Relaxed structures from a DFT study of an adlayer of CHC on Si-terminated tetragonal WSi2(112)

They can include metastable forms and reference structures, such as a clean host or a free molecule. Learned potentials proposed many of the starting structures, and made any amorphous part.

A slab (C20H10Si60W24), relaxed in rev-vdW-DF2 with the first 48 atoms held:
114
Lattice="12.8777 0 0 -3.2607 9.6582 0 0 0 27.5" pbc="T T F"
Si 3.079 3.092 6
Si 9.518 3.092 6
Si -0.154 6.311 6
Si 6.285 6.311 6
Si 3.051 9.531 6
Si 9.49 9.531 6
Si 5.51 2.3 6.67
Si 11.949 2.3 6.67
Si 2.276 5.519 6.67
Si 8.715 5.519 6.67
Si -0.957 8.739 6.67
Si 5.482 8.739 6.67
W 1.479 1.485 7.322
W 7.918 1.485 7.322
W 4.685 4.705 7.322
W 11.124 4.705 7.322
W 1.451 7.924 7.322
W 7.89 7.924 7.322
Si 3.887 0.671 7.973
Si 10.326 0.671 7.973
Si 0.654 3.89 7.973
Si 7.093 3.89 7.973
Si 3.86 7.109 7.973
Si 10.299 7.109 7.973
Si 3.085 3.098 8.643
Si 9.524 3.098 8.643
Si -0.148 6.317 8.643
Si 6.29 6.317 8.643
Si 3.057 9.537 8.643
Si 9.496 9.537 8.643
W 5.493 2.283 9.294
W 11.932 2.283 9.294
W 2.26 5.503 9.294
W 8.699 5.503 9.294
W -0.973 8.722 9.294
W 5.465 8.722 9.294
Si 1.462 1.468 9.946
Si 7.901 1.468 9.946
Si 4.668 4.688 9.946
Si 11.107 4.688 9.946
Si 1.435 7.907 9.946
Si 7.874 7.907 9.946
Si 3.893 0.676 10.616
Si 10.332 0.676 10.616
Si 0.66 3.896 10.616
Si 7.099 3.896 10.616
Si 3.866 7.115 10.616
Si 10.304 7.115 10.616
W 3.071 3.08 11.271
W 9.52 3.088 11.294
W -0.15 6.305 11.306
W 6.288 6.301 11.281
W 3.04 9.548 11.286
W 9.483 9.532 11.29
Si 5.5 2.289 12.002
Si 11.939 2.308 11.998
Si 8.683 5.495 12.018
Si -0.972 8.716 12.022
Si 5.445 8.742 12.023
Si 2.267 5.538 12.059
Si 7.884 1.483 12.607
Si 11.067 4.716 12.572
Si 1.43 7.917 12.61
Si 1.472 1.482 12.697
Si 4.669 4.738 12.699
Si 7.887 7.921 12.66
W 3.875 0.681 13.183
W 7.084 3.888 13.191
W 10.271 7.105 13.184
W 3.884 7.177 13.196
W 10.341 0.69 13.256
W 0.68 3.905 13.262
Si 3.038 3.233 13.756
Si -0.398 6.171 13.841
Si 6.12 6.404 13.815
Si 9.373 9.616 13.795
Si 9.276 2.955 13.854
Si 2.816 9.4 13.851
C 4.012 2.254 14.964
C -0.232 3.1 14.96
C 7.178 5.468 14.969
C -2.457 8.682 14.969
C 6.707 9.368 14.959
Si 5.821 2.774 15.129
Si 8.972 6.03 15.112
Si -0.664 9.239 15.112
Si 11.222 1.991 15.338
C 3.711 6.72 15.329
C 10.094 3.495 15.432
Si 1.561 5.241 15.37
C 0.385 6.678 15.421
Si 4.643 8.31 15.424
C 6.862 0.194 15.467
C 3.615 1.052 15.6
C 6.824 4.25 15.604
C 10.02 7.485 15.61
C 0.849 3.546 15.675
C 6.763 1.413 16.039
C 9.906 4.678 16.044
C 0.293 7.889 16.009
C 6.386 8.646 16.006
C 3.138 5.803 16.135
H 4.408 0.643 16.248
H 1.475 2.816 16.215
H 7.633 3.853 16.241
H -2.068 7.067 16.258
H 7.345 1.655 16.946
H 0.915 8.127 16.889
C 11.658 1.231 16.955
H 10.414 4.9 16.998
H 6.878 8.455 16.959
H 3.309 5.758 17.22
C 12.021 0.802 18.035
H 12.337 0.425 18.987

A slab (C20H10Si60W24), relaxed in rev-vdW-DF2 with the first 48 atoms held:
114
Lattice="12.8777 0 0 -3.2607 9.6582 0 0 0 27.5" pbc="T T F"
Si 3.079 3.092 6
Si 9.518 3.092 6
Si -0.154 6.311 6
Si 6.285 6.311 6
Si 3.051 9.531 6
Si 9.49 9.531 6
Si 5.51 2.3 6.67
Si 11.949 2.3 6.67
Si 2.276 5.519 6.67
Si 8.715 5.519 6.67
Si -0.957 8.739 6.67
Si 5.482 8.739 6.67
W 1.479 1.485 7.322
W 7.918 1.485 7.322
W 4.685 4.705 7.322
W 11.124 4.705 7.322
W 1.451 7.924 7.322
W 7.89 7.924 7.322
Si 3.887 0.671 7.973
Si 10.326 0.671 7.973
Si 0.654 3.89 7.973
Si 7.093 3.89 7.973
Si 3.86 7.109 7.973
Si 10.299 7.109 7.973
Si 3.085 3.098 8.643
Si 9.524 3.098 8.643
Si -0.148 6.317 8.643
Si 6.29 6.317 8.643
Si 3.057 9.537 8.643
Si 9.496 9.537 8.643
W 5.493 2.283 9.294
W 11.932 2.283 9.294
W 2.26 5.503 9.294
W 8.699 5.503 9.294
W -0.973 8.722 9.294
W 5.465 8.722 9.294
Si 1.462 1.468 9.946
Si 7.901 1.468 9.946
Si 4.668 4.688 9.946
Si 11.107 4.688 9.946
Si 1.435 7.907 9.946
Si 7.874 7.907 9.946
Si 3.893 0.676 10.616
Si 10.332 0.676 10.616
Si 0.66 3.896 10.616
Si 7.099 3.896 10.616
Si 3.866 7.115 10.616
Si 10.304 7.115 10.616
W 3.087 3.08 11.29
W 9.529 3.08 11.285
W -0.156 6.33 11.288
W 3.059 9.529 11.286
W 9.47 9.524 11.288
W 6.288 6.344 11.388
Si 5.455 8.756 11.904
Si 5.467 2.27 12.004
Si 11.955 2.33 11.961
Si 8.712 5.457 12.048
Si -0.973 8.716 12
Si 2.257 5.525 12.059
Si 7.882 1.467 12.557
Si 11.117 4.683 12.625
Si 1.42 7.925 12.622
Si 7.978 7.859 12.584
Si 1.457 1.506 12.726
Si 4.681 4.7 12.67
W 10.348 0.65 13.232
W 3.852 0.652 13.177
W 7.106 3.816 13.163
W 0.671 3.928 13.184
W 10.298 7.097 13.194
W 3.896 7.215 13.252
Si 12.733 0.057 13.836
Si 9.313 2.903 13.826
Si 2.9 3.201 13.843
Si -0.351 6.148 13.856
Si 2.782 9.442 13.889
Si 6.169 6.419 14.066
C 7.209 8.971 14.626
Si 5.194 8.914 14.738
C 3.952 2.207 14.956
Si 5.781 2.602 14.969
C 7.195 5.221 15.003
C 3.666 6.272 14.991
C -2.475 8.626 14.989
Si 8.993 5.922 15.108
Si -0.664 9.165 15.135
C 6.664 0.976 15.247
C 0.117 3.115 15.182
Si 11.449 2.049 15.296
C 10.224 3.47 15.321
C 6.733 7.908 15.34
C 0.48 6.633 15.438
C 6.928 3.937 15.543
Si 1.505 5.049 15.511
C 3.61 0.988 15.598
C 10.012 7.407 15.602
C 7.778 0.542 15.884
C 10.013 4.616 15.991
C 3.292 5.528 15.999
C 0.303 7.823 16.047
H 7.758 3.498 16.117
H 4.435 0.583 16.215
H -2.063 6.989 16.233
C 0.694 3.602 16.315
H 6.968 7.604 16.363
H 8.295 1.049 16.71
H 3.854 5.064 16.812
C 11.407 1.109 16.879
H 10.573 4.844 16.913
H 0.831 8.06 16.986
H 0.514 3.264 17.343
C 11.419 0.504 17.936
H 8.174 9.633 18.868

A slab (C20H10Si60W24), relaxed in rev-vdW-DF2 with the first 48 atoms held:
114
Lattice="12.8777 0 0 -3.2607 9.6582 0 0 0 27.5" pbc="T T F"
Si 3.079 3.092 6
Si 9.518 3.092 6
Si -0.154 6.311 6
Si 6.285 6.311 6
Si 3.051 9.531 6
Si 9.49 9.531 6
Si 5.51 2.3 6.67
Si 11.949 2.3 6.67
Si 2.276 5.519 6.67
Si 8.715 5.519 6.67
Si -0.957 8.739 6.67
Si 5.482 8.739 6.67
W 1.479 1.485 7.322
W 7.918 1.485 7.322
W 4.685 4.705 7.322
W 11.124 4.705 7.322
W 1.451 7.924 7.322
W 7.89 7.924 7.322
Si 3.887 0.671 7.973
Si 10.326 0.671 7.973
Si 0.654 3.89 7.973
Si 7.093 3.89 7.973
Si 3.86 7.109 7.973
Si 10.299 7.109 7.973
Si 3.085 3.098 8.643
Si 9.524 3.098 8.643
Si -0.148 6.317 8.643
Si 6.29 6.317 8.643
Si 3.057 9.537 8.643
Si 9.496 9.537 8.643
W 5.493 2.283 9.294
W 11.932 2.283 9.294
W 2.26 5.503 9.294
W 8.699 5.503 9.294
W -0.973 8.722 9.294
W 5.465 8.722 9.294
Si 1.462 1.468 9.946
Si 7.901 1.468 9.946
Si 4.668 4.688 9.946
Si 11.107 4.688 9.946
Si 1.435 7.907 9.946
Si 7.874 7.907 9.946
Si 3.893 0.676 10.616
Si 10.332 0.676 10.616
Si 0.66 3.896 10.616
Si 7.099 3.896 10.616
Si 3.866 7.115 10.616
Si 10.304 7.115 10.616
W 3.072 3.083 11.276
W 9.524 3.09 11.283
W -0.147 6.308 11.307
W 6.286 6.309 11.303
W 3.04 9.541 11.274
W 9.485 9.529 11.289
Si 5.492 2.286 11.999
Si 11.943 2.308 11.984
Si 8.689 5.492 12.009
Si -0.973 8.708 12.017
Si 5.444 8.733 12.024
Si 2.264 5.558 12.086
Si 7.9 1.468 12.597
Si 11.071 4.713 12.572
Si 7.892 7.902 12.644
Si 1.467 1.475 12.7
Si 4.658 4.743 12.68
Si 1.433 7.936 12.654
W 3.864 0.672 13.175
W 10.348 0.675 13.237
W 7.093 3.876 13.159
W 10.261 7.097 13.191
W 3.877 7.21 13.246
W 0.672 3.902 13.258
Si 9.292 2.945 13.832
Si 3.021 3.226 13.756
Si -0.398 6.167 13.838
Si 2.895 9.492 13.821
Si 9.39 9.622 13.798
Si 6.099 6.336 13.872
C 3.989 2.236 14.946
C 6.825 9.213 14.855
Si 5.823 2.644 14.984
C -0.228 3.072 14.956
C 7.168 5.341 14.982
C -2.47 8.659 14.977
Si 8.954 5.99 15.107
Si -0.672 9.218 15.112
C 6.624 0.96 15.257
Si 11.218 1.972 15.32
C 10.11 3.488 15.405
Si 1.565 5.229 15.37
C 0.395 6.67 15.418
C 3.747 6.678 15.393
Si 4.699 8.247 15.498
C 3.609 1.033 15.593
C 6.879 4.057 15.551
C 10 7.457 15.609
C 0.85 3.533 15.665
C 6.544 8.401 15.851
C 9.919 4.661 16.033
C 0.287 7.875 16.015
H 7.709 3.648 16.147
C 3.153 5.733 16.149
C 7.266 0.205 16.183
H 4.408 0.624 16.235
H 1.49 2.807 16.196
H -2.088 7.037 16.255
H 7.128 8.084 16.715
C 11.59 1.197 16.944
H 0.899 8.111 16.903
H 10.42 4.877 16.991
H 7.513 0.576 17.191
H 3.346 5.608 17.225
C 11.907 0.754 18.032
H 12.182 0.36 18.99

A slab (C20H10Si60W24), relaxed in rev-vdW-DF2 with the first 48 atoms held:
114
Lattice="12.8777 0 0 -3.2607 9.6582 0 0 0 27.5" pbc="T T F"
Si 3.079 3.092 6
Si 9.518 3.092 6
Si -0.154 6.311 6
Si 6.285 6.311 6
Si 3.051 9.531 6
Si 9.49 9.531 6
Si 5.51 2.3 6.67
Si 11.949 2.3 6.67
Si 2.276 5.519 6.67
Si 8.715 5.519 6.67
Si -0.957 8.739 6.67
Si 5.482 8.739 6.67
W 1.479 1.485 7.322
W 7.918 1.485 7.322
W 4.685 4.705 7.322
W 11.124 4.705 7.322
W 1.451 7.924 7.322
W 7.89 7.924 7.322
Si 3.887 0.671 7.973
Si 10.326 0.671 7.973
Si 0.654 3.89 7.973
Si 7.093 3.89 7.973
Si 3.86 7.109 7.973
Si 10.299 7.109 7.973
Si 3.085 3.098 8.643
Si 9.524 3.098 8.643
Si -0.148 6.317 8.643
Si 6.29 6.317 8.643
Si 3.057 9.537 8.643
Si 9.496 9.537 8.643
W 5.493 2.283 9.294
W 11.932 2.283 9.294
W 2.26 5.503 9.294
W 8.699 5.503 9.294
W -0.973 8.722 9.294
W 5.465 8.722 9.294
Si 1.462 1.468 9.946
Si 7.901 1.468 9.946
Si 4.668 4.688 9.946
Si 11.107 4.688 9.946
Si 1.435 7.907 9.946
Si 7.874 7.907 9.946
Si 3.893 0.676 10.616
Si 10.332 0.676 10.616
Si 0.66 3.896 10.616
Si 7.099 3.896 10.616
Si 3.866 7.115 10.616
Si 10.304 7.115 10.616
W 3.083 3.079 11.292
W 9.519 3.086 11.3
W -0.162 6.329 11.285
W 6.279 6.314 11.283
W 3.069 9.523 11.288
W 9.467 9.526 11.292
Si 5.486 2.271 12.029
Si 11.929 2.319 12.008
Si 2.237 5.52 12.04
Si 8.713 5.486 12.029
Si -0.97 8.725 12.007
Si 5.478 8.749 11.953
Si 7.884 1.49 12.58
Si 11.099 4.695 12.618
Si 1.412 7.916 12.599
Si 1.458 1.511 12.713
Si 4.662 4.691 12.657
Si 7.9 7.911 12.655
W 3.873 0.67 13.187
W 0.66 3.936 13.189
W 7.084 3.88 13.182
W 10.281 7.125 13.185
W 3.895 7.169 13.231
W 10.336 0.66 13.302
Si 12.682 0.009 13.808
Si 2.882 3.185 13.843
Si -0.383 6.165 13.85
Si 6.133 6.304 13.774
Si 9.286 2.934 13.861
Si 2.78 9.401 13.851
Si 5.04 8.708 14.9
C 3.985 2.256 14.974
C 7.208 5.46 14.972
C 3.553 6.351 15.025
C -2.446 8.69 14.981
C 6.965 9.302 15.032
Si 5.779 2.808 15.115
Si 9 6.027 15.107
Si -0.637 9.217 15.141
C 0.073 3.147 15.182
C 7.08 0.358 15.28
Si 11.39 2.097 15.358
C 10.168 3.521 15.375
C 0.427 6.647 15.438
Si 1.456 5.066 15.492
C 3.646 1.031 15.607
C 6.829 4.257 15.616
C 10.036 7.485 15.607
C 6.812 1.483 15.974
C 9.957 4.685 16.015
C 0.304 7.849 16.037
C 6.553 8.525 16.001
C 3.199 5.652 16.061
H 4.464 0.632 16.234
C 0.665 3.624 16.312
H 7.628 3.855 16.262
H -2.052 7.065 16.253
H 7.421 1.742 16.856
H 10.508 4.912 16.944
H 6.868 8.098 16.946
C 11.54 1.291 17.009
H 3.653 5.401 17.018
H 0.859 8.071 16.966
H 0.486 3.293 17.341
C 11.736 0.85 18.127
H 11.9 0.456 19.11

A slab (C22H11Si60W24), relaxed in rev-vdW-DF2 with the first 48 atoms held:
117
Lattice="12.8777 0 0 -3.2607 9.6582 0 0 0 27.5" pbc="T T F"
Si 3.079 3.092 6
Si 9.518 3.092 6
Si -0.154 6.311 6
Si 6.285 6.311 6
Si 3.051 9.531 6
Si 9.49 9.531 6
Si 5.51 2.3 6.67
Si 11.949 2.3 6.67
Si 2.276 5.519 6.67
Si 8.715 5.519 6.67
Si -0.957 8.739 6.67
Si 5.482 8.739 6.67
W 1.479 1.485 7.322
W 7.918 1.485 7.322
W 4.685 4.705 7.322
W 11.124 4.705 7.322
W 1.451 7.924 7.322
W 7.89 7.924 7.322
Si 3.887 0.671 7.973
Si 10.326 0.671 7.973
Si 0.654 3.89 7.973
Si 7.093 3.89 7.973
Si 3.86 7.109 7.973
Si 10.299 7.109 7.973
Si 3.085 3.098 8.643
Si 9.524 3.098 8.643
Si -0.148 6.317 8.643
Si 6.29 6.317 8.643
Si 3.057 9.537 8.643
Si 9.496 9.537 8.643
W 5.493 2.283 9.294
W 11.932 2.283 9.294
W 2.26 5.503 9.294
W 8.699 5.503 9.294
W -0.973 8.722 9.294
W 5.465 8.722 9.294
Si 1.462 1.468 9.946
Si 7.901 1.468 9.946
Si 4.668 4.688 9.946
Si 11.107 4.688 9.946
Si 1.435 7.907 9.946
Si 7.874 7.907 9.946
Si 3.893 0.676 10.616
Si 10.332 0.676 10.616
Si 0.66 3.896 10.616
Si 7.099 3.896 10.616
Si 3.866 7.115 10.616
Si 10.304 7.115 10.616
W 3.081 3.08 11.263
W 9.513 3.096 11.276
W -0.129 6.297 11.31
W 6.276 6.321 11.287
W 3.042 9.535 11.282
W 9.494 9.52 11.344
Si 5.429 8.792 11.936
Si 5.504 2.282 12
Si 11.914 2.274 12.036
Si 2.271 5.524 12.032
Si -0.969 8.713 12.036
Si 8.701 5.468 12.055
Si 7.909 7.853 12.482
Si 7.869 1.478 12.649
Si 11.079 4.692 12.572
Si 1.444 7.925 12.621
Si 1.475 1.465 12.657
Si 4.713 4.724 12.654
W 3.889 0.671 13.184
W 10.28 0.716 13.2
W 7.078 3.89 13.19
W 10.34 7.062 13.185
W 0.671 3.888 13.255
W 3.91 7.157 13.253
Si 3.002 3.159 13.724
Si 2.862 9.442 13.831
Si 9.274 2.961 13.855
Si -0.344 6.168 13.852
Si 6.264 6.667 13.852
Si 9.178 9.377 13.952
C 7.451 8.426 14.257
C -0.252 3.081 14.929
C 3.647 6.096 14.897
C 3.998 2.261 14.957
C 7.182 5.538 14.956
C -2.412 8.634 15.01
Si 5.785 2.847 15.117
C 6.538 9.122 15.123
Si -0.635 9.229 15.115
Si 9.009 6.009 15.17
Si 11.216 1.968 15.308
C 6.978 0.388 15.371
C 10.091 3.469 15.442
Si 1.536 5.192 15.402
C 0.473 6.692 15.425
Si 4.784 8.529 15.367
C 3.637 1.051 15.596
C 0.849 3.493 15.644
C 6.803 4.32 15.566
C 10.114 7.411 15.638
C 3.296 5.362 15.931
C 0.352 7.897 16.019
C 6.705 1.512 16.058
C 9.886 4.624 16.097
H 6.961 9.492 16.068
H 4.444 0.662 16.24
H 1.474 2.75 16.165
H 7.592 3.904 16.215
H -1.95 6.974 16.239
H 3.857 4.929 16.758
C 11.667 1.211 16.93
H 0.944 8.141 16.917
H 7.137 1.678 17.058
H 10.359 4.814 17.075
C 4.83 7.794 17.057
C 11.993 0.734 18.003
C 4.933 7.45 18.221
H 12.273 0.304 18.944
H 5.016 7.137 19.242

A slab (C22H11Si60W24), relaxed in rev-vdW-DF2 with the first 48 atoms held:
117
Lattice="12.8777 0 0 -3.2607 9.6582 0 0 0 27.5" pbc="T T F"
Si 3.079 3.092 6
Si 9.518 3.092 6
Si -0.154 6.311 6
Si 6.285 6.311 6
Si 3.051 9.531 6
Si 9.49 9.531 6
Si 5.51 2.3 6.67
Si 11.949 2.3 6.67
Si 2.276 5.519 6.67
Si 8.715 5.519 6.67
Si -0.957 8.739 6.67
Si 5.482 8.739 6.67
W 1.479 1.485 7.322
W 7.918 1.485 7.322
W 4.685 4.705 7.322
W 11.124 4.705 7.322
W 1.451 7.924 7.322
W 7.89 7.924 7.322
Si 3.887 0.671 7.973
Si 10.326 0.671 7.973
Si 0.654 3.89 7.973
Si 7.093 3.89 7.973
Si 3.86 7.109 7.973
Si 10.299 7.109 7.973
Si 3.085 3.098 8.643
Si 9.524 3.098 8.643
Si -0.148 6.317 8.643
Si 6.29 6.317 8.643
Si 3.057 9.537 8.643
Si 9.496 9.537 8.643
W 5.493 2.283 9.294
W 11.932 2.283 9.294
W 2.26 5.503 9.294
W 8.699 5.503 9.294
W -0.973 8.722 9.294
W 5.465 8.722 9.294
Si 1.462 1.468 9.946
Si 7.901 1.468 9.946
Si 4.668 4.688 9.946
Si 11.107 4.688 9.946
Si 1.435 7.907 9.946
Si 7.874 7.907 9.946
Si 3.893 0.676 10.616
Si 10.332 0.676 10.616
Si 0.66 3.896 10.616
Si 7.099 3.896 10.616
Si 3.866 7.115 10.616
Si 10.304 7.115 10.616
W 3.108 3.083 11.34
W 9.501 3.072 11.32
W -0.147 6.308 11.277
W 6.285 6.336 11.332
W 3.054 9.521 11.274
W 9.476 9.53 11.357
Si 5.468 8.749 11.93
Si 5.469 2.277 11.98
Si 8.708 5.472 12.043
Si -0.984 8.711 12.038
Si 11.921 2.257 12.115
Si 2.249 5.498 12.057
Si 7.876 1.443 12.373
Si 7.947 7.858 12.494
Si 4.725 4.697 12.627
Si 11.159 4.695 12.595
Si 1.456 7.897 12.617
Si 1.448 1.462 12.657
W 3.904 0.629 13.177
W 7.108 3.818 13.158
W 0.675 3.921 13.243
W 10.329 7.053 13.152
W 3.916 7.153 13.242
W 10.229 0.75 13.341
Si -0.275 6.183 13.838
Si 2.826 2.981 13.908
Si 9.452 3.073 13.88
Si 6.315 6.674 13.919
Si 2.866 9.5 13.884
C 8.041 1.813 14.158
Si 9.059 9.199 14.158
C 7.33 8.391 14.452
C 3.788 5.935 14.8
Si 5.717 2.675 14.913
C 7.162 5.392 14.948
C 3.952 2.046 15.016
Si 9.033 5.808 15.03
C -2.415 8.448 15.045
Si -0.61 8.977 14.99
C 7.025 1.226 15.086
C 0.162 3.001 15.232
C 0.265 7.329 15.229
Si 4.678 8.496 15.177
C 6.377 9.229 15.182
C 9.85 4.155 15.327
Si 11.508 1.941 15.481
C 6.794 4.116 15.486
C 3.738 0.733 15.568
Si 1.611 4.921 15.551
C 10.193 7.143 15.581
C 3.507 5.119 15.781
H 7.626 3.652 16.046
H 4.595 0.329 16.138
H 7.316 1.026 16.131
C 0.984 6.618 16.125
H -1.849 6.677 16.126
H 6.713 9.648 16.139
C 10.537 3.412 16.22
C 0.817 3.454 16.338
H 4.133 4.594 16.503
C 11.86 0.852 16.939
C 4.132 8.258 16.904
H 1.278 7.026 17.106
H 10.753 3.746 17.249
H 0.663 3.106 17.367
C 12.111 0.149 17.903
C 3.837 8.178 18.083
H 9.077 9.178 18.74
H 3.578 8.09 19.119

A slab (C22H11Si60W24), relaxed in rev-vdW-DF2 with the first 48 atoms held:
117
Lattice="12.8777 0 0 -3.2607 9.6582 0 0 0 27.5" pbc="T T F"
Si 3.079 3.092 6
Si 9.518 3.092 6
Si -0.154 6.311 6
Si 6.285 6.311 6
Si 3.051 9.531 6
Si 9.49 9.531 6
Si 5.51 2.3 6.67
Si 11.949 2.3 6.67
Si 2.276 5.519 6.67
Si 8.715 5.519 6.67
Si -0.957 8.739 6.67
Si 5.482 8.739 6.67
W 1.479 1.485 7.322
W 7.918 1.485 7.322
W 4.685 4.705 7.322
W 11.124 4.705 7.322
W 1.451 7.924 7.322
W 7.89 7.924 7.322
Si 3.887 0.671 7.973
Si 10.326 0.671 7.973
Si 0.654 3.89 7.973
Si 7.093 3.89 7.973
Si 3.86 7.109 7.973
Si 10.299 7.109 7.973
Si 3.085 3.098 8.643
Si 9.524 3.098 8.643
Si -0.148 6.317 8.643
Si 6.29 6.317 8.643
Si 3.057 9.537 8.643
Si 9.496 9.537 8.643
W 5.493 2.283 9.294
W 11.932 2.283 9.294
W 2.26 5.503 9.294
W 8.699 5.503 9.294
W -0.973 8.722 9.294
W 5.465 8.722 9.294
Si 1.462 1.468 9.946
Si 7.901 1.468 9.946
Si 4.668 4.688 9.946
Si 11.107 4.688 9.946
Si 1.435 7.907 9.946
Si 7.874 7.907 9.946
Si 3.893 0.676 10.616
Si 10.332 0.676 10.616
Si 0.66 3.896 10.616
Si 7.099 3.896 10.616
Si 3.866 7.115 10.616
Si 10.304 7.115 10.616
W 3.082 3.064 11.345
W 9.513 3.093 11.267
W -0.141 6.323 11.27
W 6.265 6.325 11.285
W 3.066 9.522 11.291
W 9.487 9.515 11.324
Si 5.437 8.778 11.945
Si 5.525 2.277 12.012
Si 11.888 2.304 11.984
Si 2.269 5.511 11.968
Si 8.736 5.474 12.049
Si -0.939 8.709 12.044
Si 7.911 7.866 12.476
Si 1.416 1.403 12.6
Si 4.737 4.68 12.639
Si 11.107 4.67 12.617
Si 1.438 7.923 12.597
Si 7.896 1.469 12.659
W 0.662 3.988 13.138
W 3.957 0.644 13.189
W 10.313 0.716 13.193
W 7.123 3.889 13.183
W 10.355 7.088 13.185
W 3.908 7.082 13.311
Si 9.341 2.966 13.846
Si 6.307 6.624 13.84
Si 2.896 9.392 13.848
Si 2.908 3.016 13.916
Si -0.37 6.153 13.864
Si 9.207 9.405 13.979
C 1.274 2.156 14.288
C 7.497 8.417 14.25
Si 1.937 5.474 14.811
C 4.136 2.213 14.992
C 7.25 5.534 14.967
C 3.877 5.967 14.988
C -2.382 8.664 15.037
C 0.296 2.716 15.128
Si 5.896 2.824 15.131
C 6.581 9.096 15.117
Si 9.081 6.003 15.176
C 0.734 6.794 15.237
Si -0.586 9.222 15.174
Si 11.439 2.047 15.293
C 10.307 3.534 15.331
C 7.045 0.359 15.362
Si 4.838 8.494 15.382
C 3.766 0.992 15.616
C 6.896 4.31 15.577
C 10.188 7.409 15.626
C 3.452 5.195 15.945
C 6.842 1.497 16.045
H 0.649 3.256 16.025
C 0.464 7.884 15.983
H 7.001 9.521 16.037
C 9.999 4.623 16.062
H 4.58 0.558 16.219
H 7.705 3.903 16.211
H -1.864 6.979 16.218
H 3.752 4.59 16.792
H 1.082 8.121 16.865
C 11.505 1.286 16.978
H 7.331 1.662 17.019
H 10.447 4.784 17.057
C 4.86 7.776 17.076
C 11.594 0.85 18.113
C 4.932 7.422 18.239
H 11.662 0.454 19.106
H 4.992 7.101 19.259

A slab (C22H11Si60W24), relaxed in rev-vdW-DF2 with the first 48 atoms held:
117
Lattice="12.8777 0 0 -3.2607 9.6582 0 0 0 27.5" pbc="T T F"
Si 3.079 3.092 6
Si 9.518 3.092 6
Si -0.154 6.311 6
Si 6.285 6.311 6
Si 3.051 9.531 6
Si 9.49 9.531 6
Si 5.51 2.3 6.67
Si 11.949 2.3 6.67
Si 2.276 5.519 6.67
Si 8.715 5.519 6.67
Si -0.957 8.739 6.67
Si 5.482 8.739 6.67
W 1.479 1.485 7.322
W 7.918 1.485 7.322
W 4.685 4.705 7.322
W 11.124 4.705 7.322
W 1.451 7.924 7.322
W 7.89 7.924 7.322
Si 3.887 0.671 7.973
Si 10.326 0.671 7.973
Si 0.654 3.89 7.973
Si 7.093 3.89 7.973
Si 3.86 7.109 7.973
Si 10.299 7.109 7.973
Si 3.085 3.098 8.643
Si 9.524 3.098 8.643
Si -0.148 6.317 8.643
Si 6.29 6.317 8.643
Si 3.057 9.537 8.643
Si 9.496 9.537 8.643
W 5.493 2.283 9.294
W 11.932 2.283 9.294
W 2.26 5.503 9.294
W 8.699 5.503 9.294
W -0.973 8.722 9.294
W 5.465 8.722 9.294
Si 1.462 1.468 9.946
Si 7.901 1.468 9.946
Si 4.668 4.688 9.946
Si 11.107 4.688 9.946
Si 1.435 7.907 9.946
Si 7.874 7.907 9.946
Si 3.893 0.676 10.616
Si 10.332 0.676 10.616
Si 0.66 3.896 10.616
Si 7.099 3.896 10.616
Si 3.866 7.115 10.616
Si 10.304 7.115 10.616
W 3.082 3.064 11.345
W 9.513 3.093 11.266
W -0.141 6.323 11.27
W 6.265 6.325 11.285
W 3.066 9.522 11.291
W 9.487 9.515 11.323
Si 5.437 8.778 11.945
Si 5.524 2.277 12.012
Si 11.887 2.304 11.985
Si 2.269 5.511 11.968
Si 8.736 5.474 12.049
Si -0.939 8.709 12.043
Si 7.912 7.866 12.476
Si 1.416 1.403 12.599
Si 4.737 4.68 12.639
Si 11.107 4.669 12.617
Si 1.438 7.923 12.597
Si 7.896 1.469 12.659
W 0.662 3.988 13.139
W 3.956 0.644 13.189
W 10.313 0.717 13.193
W 7.123 3.889 13.183
W 10.355 7.088 13.184
W 3.907 7.082 13.31
Si 9.341 2.966 13.846
Si 6.307 6.624 13.84
Si 2.896 9.392 13.847
Si 2.908 3.016 13.915
Si -0.37 6.154 13.864
Si 9.206 9.405 13.979
C 1.275 2.155 14.288
C 7.497 8.417 14.251
Si 1.937 5.474 14.812
C 4.136 2.213 14.992
C 7.25 5.535 14.967
C 3.878 5.967 14.986
C -2.382 8.664 15.037
C 0.297 2.714 15.128
Si 5.896 2.825 15.132
C 6.58 9.095 15.118
Si 9.08 6.004 15.175
C 0.735 6.794 15.237
Si -0.586 9.222 15.174
Si 11.439 2.048 15.292
C 10.308 3.536 15.329
C 7.045 0.36 15.36
Si 4.836 8.495 15.381
C 3.766 0.992 15.616
C 6.897 4.311 15.577
C 10.187 7.409 15.626
C 3.454 5.195 15.944
C 6.842 1.497 16.044
H 0.651 3.254 16.026
C 0.464 7.883 15.984
H 7 9.521 16.037
C 9.998 4.623 16.061
H 4.58 0.557 16.218
H 7.705 3.903 16.211
H -1.865 6.979 16.218
H 3.756 4.589 16.79
H 1.081 8.12 16.866
C 11.497 1.29 16.98
H 7.331 1.662 17.018
H 10.445 4.783 17.057
C 4.846 7.781 17.077
C 11.569 0.865 18.12
C 4.898 7.437 18.244
H 11.622 0.476 19.117
H 4.938 7.124 19.268
